Relaxed surfaces of Pt4AlGe3 (Pm)

Miller indices refer to the conventional cell with roughly a = 5.7 Å, b = 3.7 Å, c = 6.0 Å, beta = 90.2°. A slab's termination, or an adsorbate's site, needn't be the most stable one. Unless it was free, the lattice is the bulk crystal's, which may come from another functional.

A (001) slab (3 Al, 9 Ge and 12 Pt atoms), relaxed in r2SCAN with the first 12 atoms held:
24
Lattice="3.6822 0 0 0 5.6937 0 0 0 31.6337" pbc="T T F"
Pt 0 0.012 11.523
Ge 1.841 3.905 12.201
Ge 0 1.798 13.271
Pt 1.841 5.679 13.921
Pt 1.841 2.854 14.653
Al 0 4.632 15.275
Ge 1.841 0.997 16.299
Pt 0 2.841 16.997
Pt 0 5.677 17.685
Ge 1.841 3.876 18.362
Ge 0 1.77 19.433
Pt 1.841 5.651 20.082
Ge 0 1.757 7.131
Pt 1.841 0.036 7.9
Pt 1.841 2.86 8.391
Al 0 4.579 9.063
Ge 1.841 1.076 10.156
Pt 0 2.855 10.854
Pt 1.841 2.837 20.779
Al 0 4.569 21.433
Ge 1.841 1.07 22.525
Pt 0 2.823 23.252
Pt 0 5.61 23.671
Ge 1.841 3.924 24.519

A (011) slab (4 Al, 12 Ge and 16 Pt atoms), relaxed in r2SCAN with the first 12 atoms held:
32
Lattice="5.6937 0 0 -0.0285 7.1778 0 0 0 25.8353" pbc="T T F"
Pt 5.679 0.08 11.157
Pt 2.841 3.665 11.154
Pt 2.854 0.709 11.532
Pt -0.016 4.255 11.507
Ge 0.997 2.121 12.376
Ge 1.77 5.756 12.404
Al 4.632 0.298 13.432
Ge 3.876 3.893 13.435
Pt 2.841 1.776 14.315
Pt 5.651 5.369 14.317
Pt 5.677 2.366 14.668
Pt 2.825 5.998 14.693
Ge 3.901 0.367 7.162
Al 4.674 3.96 7.48
Pt 2.832 5.453 8.14
Pt 0.012 1.816 8.154
Pt 2.904 2.465 8.295
Pt 5.647 6.065 8.323
Ge 1.084 3.936 9.145
Ge 1.833 0.377 9.152
Al 4.586 2.159 10.294
Ge 3.919 5.772 10.324
Ge 1.049 0.267 15.497
Ge 1.703 3.892 15.534
Ge 3.88 2.08 16.703
Al 4.617 5.684 16.65
Pt 0.017 3.581 17.507
Pt 2.765 7.152 17.482
Pt 5.679 0.596 17.672
Pt 2.836 4.207 17.656
Ge 1 5.665 18.595
Ge 1.802 2.077 18.661

A (101) slab (3 Al, 9 Ge and 12 Pt atoms), relaxed in r2SCAN with the first 10 atoms held:
24
Lattice="3.6822 0 0 0 8.4086 0 0 0 25.9205" pbc="T T F"
Ge 0 0.825 10.467
Ge 1.841 3.043 11.282
Ge 1.841 6.47 11.94
Pt 0 4.765 12.14
Pt 1.841 0.531 12.18
Pt 1.841 2.99 13.752
Pt 0 7.213 13.766
Al 0 1.285 13.906
Ge 0 4.7 14.639
Ge 1.841 6.917 15.454
Ge 1.841 7.515 7.177
Ge 1.841 2.629 7.713
Pt 0 0.887 7.998
Pt 1.841 5.098 8.127
Pt 0 3.29 9.632
Al 0 5.81 9.657
Pt 1.841 7.551 9.66
Pt 0 0.192 16.201
Ge 1.841 1.923 16.222
Pt 1.841 4.446 16.332
Pt 0 2.665 17.737
Pt 1.841 6.926 17.933
Al 0 5.177 18.072
Ge 0 0.214 18.747

A (11-1) slab (4 Al, 12 Ge and 16 Pt atoms), relaxed in r2SCAN with the first 14 atoms held:
32
Lattice="6.7806 0 0 -2.0236 6.8867 0 0 0 24.4884" pbc="T T F"
Pt 0.386 5.89 10.206
Ge 4.618 5.509 11.006
Pt 4.791 0.307 11.277
Ge -0.49 2.304 11.364
Ge 2.279 1.167 11.482
Pt 3.769 3.136 11.576
Al 1.89 4.784 11.846
Pt -0.603 4.487 12.643
Pt 0.41 0.385 12.973
Ge 4.642 0.004 13.772
Pt 2.792 1.688 14.044
Ge 4.291 3.686 14.13
Ge 0.279 2.549 14.249
Pt 1.769 4.518 14.343
Pt 3.4 1.779 7.487
Pt 2.267 4.479 7.781
Ge -0.163 4.083 8.104
Ge 1.431 0.908 8.431
Pt 4.766 5.757 8.573
Ge 2.32 6.72 8.639
Pt 5.908 1.774 8.847
Al 3.994 3.424 9.139
Pt 1.371 3.071 10.005
Al -0.091 6.168 14.556
Pt 4.118 5.827 15.449
Pt 5.16 1.782 15.768
Ge 2.863 1.289 16.649
Pt 0.909 2.965 16.712
Pt 0.027 5.757 16.922
Al 0.28 0.631 16.967
Ge 2.383 4.881 17.037
Ge 5.185 3.873 17.131
